Computed properties of VCr7C4O4 (Cm)

This crystal was modelled from V2CS (P63/mmc; itself a constructed crystal) by replacing S by O, then replacing 87.5% of the V by Cr in an ordered pattern.

Structure relaxed by PBEsol in a DFT program.

Computing times, on virtual CPUs of a shared AMD EPYC server
Method | k-points | One run
PBEsol | 10×10×10 | 2.6 min on 12 CPUs
PBEsol+DMFT (w2dynamics) | 12×8×12 | not given
One run is the wall time to compute the 16-atom cell from scratch, at fixed geometry with those k-points, plus any analysis of its bands, orbitals and charges, which differs between methods. DMFT's k-points and times are for primitive cells, which can have fewer atoms, and one run covers its bands and all the iterations of its loop.

The crystal is monoclinic (Cm). Its primitive cell in fractional coordinates:
a, b, c = 2.956, 5.119, 9.83 Å; α, β, γ = 104.93°, 98.65°, 90°
C 0.0006 0.0036 0.0012
C 0.5 0.5022 0
C 0.2486 0.2439 0.4972
C 0.7476 0.7466 0.4951
O 0.624 0.958 0.248
O 0.1242 0.4577 0.2483
O 0.3749 0.0405 0.7499
O 0.8748 0.545 0.7496
Cr 0.8022 0.131 0.6044
Cr 0.1975 0.8616 0.395
Cr 0.6969 0.361 0.3938
Cr 0.0533 0.7218 0.1066
Cr 0.5539 0.223 0.1077
Cr 0.9477 0.2832 0.8954
Cr 0.4492 0.7866 0.8984
V 0.3047 0.6342 0.6094

The spins were started parallel, and another order may lie lower. The hybrid HSE06 in a DFT program has no result, as its electronic state failed the program's own checks. The machine-learned potential SevenNet-l3i5 has no result, as it relaxes the crystal to another structure. Dynamical mean-field theory (PBEsol+DMFT in w2dynamics; U = 5.7 eV and J = 0.7 eV on Cr d; U = 5.8 eV and J = 0.64 eV on V d; a static U of 8 eV on O p) describes the paramagnet at 600 K. Such results depend on U and J, and some true Mott insulators stay metals. The paramagnet is a metal whose quasiparticles are damped, so its mass enhancement is rough. It has a mass enhancement of 2.2 and unscreened d moments of up to 1.2 μB.

Its PBEsol energy of mixing from V2CO and Cr2CO in the P63/mmc structure is −61 meV/atom.